Relaxed point defects in B6P (R-3m)

Each is one defect in a periodic cell, named by the atoms that it adds and removes. Nearby atoms may have rearranged, and its site needn't be the most stable one. Unless it was free, the lattice is the bulk crystal's, which may come from another functional.

P in place of one B atom (B227P39, charge +2), loosely relaxed in r2SCAN:
266
Lattice="-5.9799 0 11.8292 0 13.8099 -3.9431 -8.9698 -8.6312 -7.8861" pbc="T T T"
P -8.967 5.163 -10.723
B -8.972 -0.112 -9.518
P -8.97 1.728 -9.008
B -8.966 -2.808 -8.477
B -8.03 -1.183 -8.468
B -6.916 3.993 -8.471
B -8.019 -5.73 -7.321
B -8.954 -4.101 -7.33
B -6.917 -0.541 -7.305
B -9.906 4.63 -7.305
B -8.027 4.631 -7.303
B -8.963 6.249 -7.306
P -8.967 1.725 -6.769
P -5.978 6.904 -6.766
B -8.953 -6.809 -6.28
B -10.353 -4.381 -6.297
B -7.551 -4.38 -6.28
B -5.977 -1.611 -6.252
B -10.563 0.811 -6.256
B -7.374 0.807 -6.252
B -8.967 3.563 -6.25
B -10.357 5.977 -6.251
B -7.569 5.981 -6.253
B -4.386 5.984 -6.252
B -5.974 8.743 -6.252
B -10.358 -6.018 -5.62
B -7.551 -5.999 -5.601
B -8.938 -3.558 -5.62
B -10.564 -0.799 -5.579
B -7.369 -0.803 -5.579
B -5.979 1.613 -5.578
B -10.363 4.368 -5.577
B -7.572 4.37 -5.577
B -4.388 4.373 -5.579
B -8.967 6.784 -5.581
B -4.581 9.552 -5.577
P -8.967 -1.718 -5.078
P -11.961 3.456 -5.063
P -5.979 3.451 -5.063
P -2.99 8.631 -5.063
B -8.941 -6.305 -4.553
B -9.779 -4.713 -4.646
B -7.981 -4.642 -4.553
B -5.977 -1.083 -4.525
B -6.917 0.543 -4.526
B -5.041 0.542 -4.526
B -11.017 0.558 -4.53
B -8.968 4.093 -4.526
B -2.994 4.095 -4.525
B -9.905 5.717 -4.526
B -8.028 5.718 -4.525
B -3.931 5.721 -4.527
B -5.977 9.273 -4.524
P -11.03 -3.989 -3.447
B -6.904 -3.993 -3.363
B -5.034 -3.995 -3.36
B -5.973 -2.367 -3.361
B -9.907 1.19 -3.361
B -8.029 1.189 -3.362
B -3.93 1.184 -3.361
B -8.968 2.812 -3.359
B -2.993 2.809 -3.362
B -11.018 6.361 -3.362
B -6.917 6.363 -3.36
B -5.041 6.363 -3.361
B -5.978 7.988 -3.36
B -2.052 11.542 -3.362
B -12.012 -2.24 -3.321
P -8.935 -1.704 -2.824
P -2.988 -1.726 -2.823
P -11.959 3.452 -2.822
P -5.979 3.453 -2.824
P -2.99 8.632 -2.823
B -7.365 -2.65 -2.306
B -4.58 -2.646 -2.307
B -8.967 0.128 -2.306
B -2.992 0.113 -2.311
B -10.365 2.536 -2.308
B -7.571 2.535 -2.308
B -4.387 2.532 -2.309
B -1.598 2.529 -2.311
B -11.957 5.291 -2.312
B -5.979 5.292 -2.309
B -7.369 7.708 -2.303
B -4.582 7.711 -2.309
B -1.399 7.713 -2.307
B -2.989 10.472 -2.309
B -1.593 12.888 -2.31
B -12.015 -5.126 -2.222
B -10.537 -2.566 -2.222
B -7.369 -4.257 -1.637
B -11.978 -1.812 -1.592
B -5.974 -1.839 -1.633
B -10.363 0.925 -1.635
B -7.57 0.924 -1.634
B -4.386 0.92 -1.636
B -1.595 0.916 -1.641
B -8.968 3.339 -1.635
B -2.991 3.336 -1.637
B -10.561 6.096 -1.636
B -7.373 6.097 -1.634
B -4.584 6.1 -1.637
B -1.397 6.101 -1.635
B -5.976 8.517 -1.634
B -4.385 11.278 -1.636
B -1.593 11.277 -1.636
B -10.553 -4.263 -1.529
P -8.942 -5.195 -1.095
P -11.962 0.029 -1.1
P -5.979 0.001 -1.121
P -8.967 5.178 -1.122
P -2.991 5.178 -1.132
P -5.978 10.357 -1.121
B -12.919 -2.897 -0.566
B -6.914 -2.91 -0.581
B -5.038 -2.911 -0.582
B -8.968 0.646 -0.581
B -2.99 0.64 -0.585
B -14.012 2.27 -0.582
B -9.906 2.27 -0.582
B -8.03 2.27 -0.584
B -3.928 2.266 -0.584
B -2.052 2.261 -0.593
B -11.956 5.816 -0.586
B -5.977 5.821 -0.583
B -11.016 7.444 -0.583
B -6.914 7.445 -0.581
B -5.039 7.446 -0.583
B -0.938 7.446 -0.582
B -2.989 11 -0.585
B -2.05 12.624 -0.584
B -11.979 -4.529 -0.541
B -11.036 -2.896 -0.541
B -12.899 -7.45 0.581
B -11.961 -5.831 0.596
B -14.025 -2.258 0.591
B -9.9 -2.26 0.598
B -8.028 -2.268 0.584
B -3.927 -2.268 0.583
B -8.967 -0.638 0.585
B -2.989 -0.643 0.58
B -12.897 2.909 0.581
B -11.02 2.91 0.582
B -6.918 2.911 0.58
B -5.04 2.911 0.583
B -0.927 2.898 0.555
B -11.957 4.533 0.581
B -5.978 4.537 0.581
B -9.903 8.087 0.582
B -8.027 8.088 0.583
B -3.928 8.088 0.581
B -2.051 8.089 0.584
B -2.989 9.716 0.579
P -8.964 -5.181 1.146
P -11.959 0.003 1.137
P -5.979 -0.002 1.118
P -8.971 5.18 1.117
P -2.992 5.181 1.113
P -5.981 10.357 1.117
B -13.356 -6.103 1.637
B -10.561 -6.103 1.637
B -8.966 -3.336 1.64
B -13.556 -0.916 1.638
B -10.363 -0.916 1.642
B -7.572 -0.92 1.636
B -4.386 -0.921 1.633
B -11.959 1.844 1.637
B -5.983 1.838 1.63
B -13.352 4.255 1.633
B -10.562 4.257 1.633
B -7.379 4.258 1.628
B -4.585 4.258 1.637
B -8.966 7.018 1.635
B -2.99 7.021 1.637
B -7.571 9.437 1.636
B -4.386 9.442 1.628
B -13.353 -7.716 2.306
B -11.957 -5.294 2.311
B -13.552 -2.53 2.306
B -10.363 -2.531 2.314
B -7.57 -2.532 2.31
B -8.967 -0.113 2.312
B -2.989 -0.121 2.306
B -13.355 2.646 2.308
B -10.563 2.647 2.308
B -7.382 2.643 2.302
B -4.589 2.644 2.307
B -11.957 5.06 2.305
B -5.988 5.067 2.304
B -10.359 7.825 2.307
B -7.574 7.827 2.308
B -4.392 7.832 2.304
B -2.99 10.251 2.301
P -11.958 -3.451 2.824
P -8.973 1.725 2.823
P -2.996 1.72 2.809
P -11.945 6.897 2.82
P -5.982 6.907 2.818
B -12.889 -6.371 3.354
B -8.966 -2.81 3.364
B -9.905 -1.184 3.364
B -8.029 -1.185 3.361
B -3.928 -1.186 3.36
B -11.959 2.369 3.361
B -5.991 2.358 3.356
B -11.021 3.993 3.359
B -6.935 3.993 3.354
B -5.084 3.977 3.351
B -8.968 7.547 3.361
B -2.996 7.594 3.351
B -9.905 9.172 3.359
B -8.03 9.173 3.361
B -3.935 9.189 3.354
B -8.965 -4.097 4.526
B -11.02 -0.54 4.527
B -6.919 -0.544 4.526
B -5.044 -0.546 4.524
B -11.959 1.085 4.526
B -5.985 1.079 4.524
B -9.911 4.636 4.525
B -8.038 4.636 4.525
B -8.972 6.262 4.524
B -6.919 9.817 4.525
B -5.044 9.82 4.525
B -5.981 11.441 4.525
B -4.065 4.619 4.565
P -11.944 -3.448 5.056
P -8.97 1.726 5.064
P -2.992 1.686 5.063
P -6.002 6.918 5.061
B -10.359 -4.375 5.577
B -5.982 -1.615 5.578
B -10.564 0.807 5.579
B -7.379 0.803 5.577
B -4.596 0.797 5.579
B -8.974 3.566 5.577
B -7.582 5.983 5.579
B -4.416 6.003 5.6
B -5.982 8.752 5.58
B -7.377 11.163 5.578
B -4.585 11.166 5.577
B -5.981 11.968 6.249
B -8.966 -3.567 6.251
B -10.562 -0.805 6.252
B -7.377 -0.808 6.251
B -4.587 -0.81 6.252
B -5.983 1.607 6.251
B -7.582 4.374 6.251
B -4.418 4.376 6.294
B -8.973 6.792 6.252
B -7.378 9.553 6.252
B -4.589 9.556 6.251
P -8.97 -1.727 6.766
P -6.005 3.441 6.782
B -5.982 -1.086 7.303
B -6.921 0.539 7.303
B -5.044 0.539 7.304
B -8.036 5.721 7.304
B -5.982 9.277 7.305
B -6.919 10.901 7.303
B -8.034 1.183 8.465
B -6.924 6.365 8.469
B -5.984 7.994 8.471
P -5.982 3.45 9.017
B -5.983 5.294 9.52
P -5.98 -0.003 10.698

One interstitial B atom (B229P38, charge +3), loosely relaxed in r2SCAN:
267
Lattice="-5.9799 0 11.8292 0 13.8099 -3.9431 -8.9698 -8.6312 -7.8861" pbc="T T T"
P -8.958 5.18 -10.721
B -8.96 -0.119 -9.515
P -8.954 1.717 -9.005
B -8.964 -2.812 -8.464
B -8.024 -1.187 -8.464
B -6.914 3.996 -8.469
B -8.028 -5.721 -7.304
B -8.965 -4.094 -7.3
B -6.916 -0.543 -7.298
B -9.891 4.639 -7.32
B -8.024 4.638 -7.307
B -8.965 6.265 -7.308
P -8.967 1.728 -6.761
P -5.977 6.896 -6.774
B -7.567 -4.373 -6.253
B -10.559 0.807 -6.25
B -8.965 3.568 -6.257
B -10.366 5.983 -6.262
B -4.388 5.982 -6.253
B -8.97 -6.788 -6.249
B -10.36 -4.368 -6.245
B -5.979 -1.613 -6.247
B -7.373 0.807 -6.25
B -7.575 5.986 -6.249
B -5.978 8.738 -6.25
B -10.358 -5.98 -5.573
B -7.568 -5.985 -5.58
B -8.961 -3.565 -5.575
B -10.561 -0.805 -5.576
B -7.374 -0.805 -5.573
B -5.978 1.617 -5.577
B -10.366 4.371 -5.589
B -7.572 4.374 -5.579
B -4.387 4.374 -5.576
B -8.97 6.788 -5.582
B -4.56 9.553 -5.539
P -8.968 -1.725 -5.068
P -11.956 3.453 -5.064
P -5.981 3.455 -5.064
P -2.933 8.613 -5.006
B -3.495 10.985 -4.818
B -8.961 -6.26 -4.523
B -9.899 -4.633 -4.519
B -8.015 -4.636 -4.529
B -5.972 -1.067 -4.523
B -11.015 0.543 -4.525
B -6.917 0.549 -4.522
B -5.037 0.552 -4.524
B -8.971 4.094 -4.531
B -2.989 4.102 -4.524
B -9.912 5.719 -4.533
B -8.034 5.72 -4.528
B -3.933 5.722 -4.522
B -6.004 9.25 -4.511
B -11.017 -3.993 -3.359
B -6.892 -3.985 -3.36
B -11.955 -2.369 -3.36
B -5.987 -2.342 -3.358
B -9.906 1.187 -3.361
B -8.031 1.19 -3.36
B -3.927 1.195 -3.362
B -8.97 2.813 -3.362
B -2.988 2.82 -3.358
B -11.02 6.365 -3.363
B -6.924 6.36 -3.358
B -5.044 6.36 -3.356
B -2.115 11.512 -3.415
B -5.007 -3.991 -3.346
B -5.979 7.976 -3.344
P -8.982 -1.716 -2.83
P -2.93 -1.676 -2.837
P -11.951 3.46 -2.823
P -5.983 3.455 -2.825
P -2.985 8.597 -2.768
B -1.6 12.893 -2.353
B -11.956 -5.062 -2.307
B -10.564 -2.647 -2.305
B -7.386 -2.634 -2.308
B -4.577 -2.614 -2.294
B -8.97 0.12 -2.307
B -2.987 0.143 -2.294
B -10.364 2.534 -2.307
B -7.575 2.539 -2.309
B -4.387 2.545 -2.311
B -1.59 2.543 -2.307
B -11.956 5.297 -2.309
B -5.982 5.291 -2.306
B -7.381 7.709 -2.303
B -4.593 7.698 -2.295
B -1.378 7.702 -2.29
B -3 10.435 -2.249
B -10.563 -4.255 -1.634
B -7.38 -4.263 -1.631
B -11.958 -1.84 -1.633
B -6.018 -1.804 -1.625
B -10.365 0.924 -1.634
B -7.584 0.93 -1.636
B -4.389 0.937 -1.636
B -1.587 0.936 -1.628
B -8.97 3.342 -1.635
B -2.989 3.348 -1.634
B -10.561 6.1 -1.635
B -7.379 6.096 -1.632
B -4.586 6.092 -1.627
B -1.391 6.094 -1.626
B -5.984 8.511 -1.625
B -4.409 11.26 -1.602
B -1.59 11.254 -1.639
P -8.98 -5.186 -1.116
P -11.95 -0.004 -1.114
P -5.987 0.034 -1.109
P -8.972 5.179 -1.118
P -2.987 5.183 -1.111
P -6.007 10.345 -1.102
B -11.958 -4.536 -0.581
B -12.896 -2.911 -0.582
B -11.022 -2.91 -0.58
B -6.981 -2.899 -0.579
B -8.973 0.648 -0.58
B -2.995 0.679 -0.584
B -13.992 2.272 -0.579
B -9.908 2.272 -0.582
B -8.033 2.274 -0.58
B -3.933 2.284 -0.583
B -2.047 2.284 -0.579
B -11.957 5.822 -0.583
B -5.983 5.817 -0.579
B -11.021 7.447 -0.582
B -6.922 7.442 -0.579
B -5.045 7.441 -0.573
B -0.929 7.443 -0.573
B -2.988 10.996 -0.571
B -2.035 12.619 -0.612
B -5.177 -2.926 -0.538
B -12.894 -7.444 0.581
B -11.957 -5.819 0.582
B -14.007 -2.27 0.585
B -9.918 -2.265 0.588
B -8.057 -2.256 0.597
B -8.978 -0.634 0.587
B -3.006 -0.563 0.602
B -12.888 2.914 0.585
B -11.018 2.912 0.584
B -6.921 2.915 0.585
B -5.044 2.917 0.585
B -0.935 2.918 0.588
B -11.957 4.539 0.581
B -5.981 4.537 0.585
B -9.912 8.089 0.587
B -8.032 8.087 0.586
B -3.927 8.087 0.587
B -2.046 8.087 0.586
B -2.987 9.708 0.589
B -3.93 -2.246 0.651
P -8.972 -5.178 1.126
P -11.959 0.003 1.123
P -6.006 0.019 1.126
P -8.969 5.179 1.121
P -2.987 5.179 1.128
P -5.976 10.356 1.135
B -13.353 -6.097 1.633
B -10.564 -6.1 1.635
B -8.978 -3.338 1.64
B -13.547 -0.922 1.638
B -10.37 -0.917 1.64
B -7.585 -0.917 1.642
B -4.408 -0.886 1.641
B -11.956 1.841 1.636
B -5.981 1.854 1.641
B -13.352 4.257 1.635
B -10.562 4.26 1.635
B -7.376 4.262 1.638
B -4.582 4.261 1.637
B -8.969 7.018 1.636
B -2.986 7.019 1.637
B -7.569 9.432 1.633
B -4.382 9.436 1.639
B -13.348 -7.707 2.304
B -11.958 -5.293 2.308
B -13.55 -2.533 2.31
B -10.371 -2.529 2.313
B -7.583 -2.529 2.313
B -8.976 -0.108 2.315
B -2.991 -0.101 2.327
B -13.351 2.649 2.307
B -10.562 2.648 2.309
B -7.378 2.652 2.312
B -4.585 2.65 2.31
B -11.957 5.064 2.308
B -5.978 5.064 2.309
B -10.363 7.827 2.314
B -7.568 7.82 2.306
B -4.381 7.824 2.312
B -2.985 10.245 2.31
P -11.959 -3.454 2.821
P -8.97 1.732 2.826
P -2.988 1.745 2.833
P -11.956 6.905 2.815
P -5.974 6.902 2.818
B -12.896 -6.362 3.36
B -8.976 -2.808 3.365
B -9.912 -1.182 3.363
B -8.037 -1.181 3.365
B -3.947 -1.182 3.352
B -11.958 2.37 3.362
B -5.982 2.374 3.365
B -11.02 3.995 3.36
B -6.917 3.998 3.362
B -5.039 3.997 3.363
B -8.964 7.546 3.361
B -2.985 7.547 3.362
B -9.888 9.17 3.367
B -8.019 9.167 3.355
B -3.916 9.172 3.362
B -8.971 -4.095 4.527
B -11.021 -0.539 4.528
B -6.923 -0.541 4.527
B -5.048 -0.538 4.527
B -11.957 1.087 4.528
B -5.982 1.09 4.528
B -9.908 4.637 4.524
B -8.029 4.641 4.526
B -3.924 4.637 4.525
B -8.968 6.262 4.522
B -6.899 9.804 4.509
B -5.027 9.813 4.522
B -5.958 11.44 4.513
P -11.957 -3.452 5.061
P -8.968 1.734 5.066
P -2.988 1.73 5.068
P -5.968 6.896 5.055
B -10.368 -4.372 5.583
B -5.977 -1.612 5.58
B -10.561 0.814 5.58
B -7.377 0.812 5.583
B -4.583 0.809 5.577
B -8.968 3.575 5.581
B -7.568 5.991 5.574
B -4.379 5.982 5.579
B -5.956 8.733 5.566
B -7.338 11.151 5.553
B -4.574 11.169 5.579
B -8.964 -3.573 6.25
B -10.566 -0.799 6.25
B -4.576 -0.804 6.248
B -8.979 6.769 6.237
B -7.338 9.532 6.228
B -7.367 -0.8 6.259
B -5.978 1.617 6.253
B -7.57 4.38 6.253
B -4.382 4.373 6.252
B -4.572 9.55 6.256
B -5.975 11.979 6.251
P -8.974 -1.732 6.701
P -5.977 3.458 6.767
B -5.968 -1.081 7.302
B -6.913 0.547 7.308
B -5.035 0.545 7.303
B -8.029 5.73 7.309
B -5.97 9.262 7.307
B -6.887 10.872 7.27
B -8.026 1.194 8.471
B -6.914 6.364 8.474
B -5.975 7.983 8.476
P -5.974 3.455 9.005
B -5.976 5.292 9.524
P -5.974 0.012 10.702
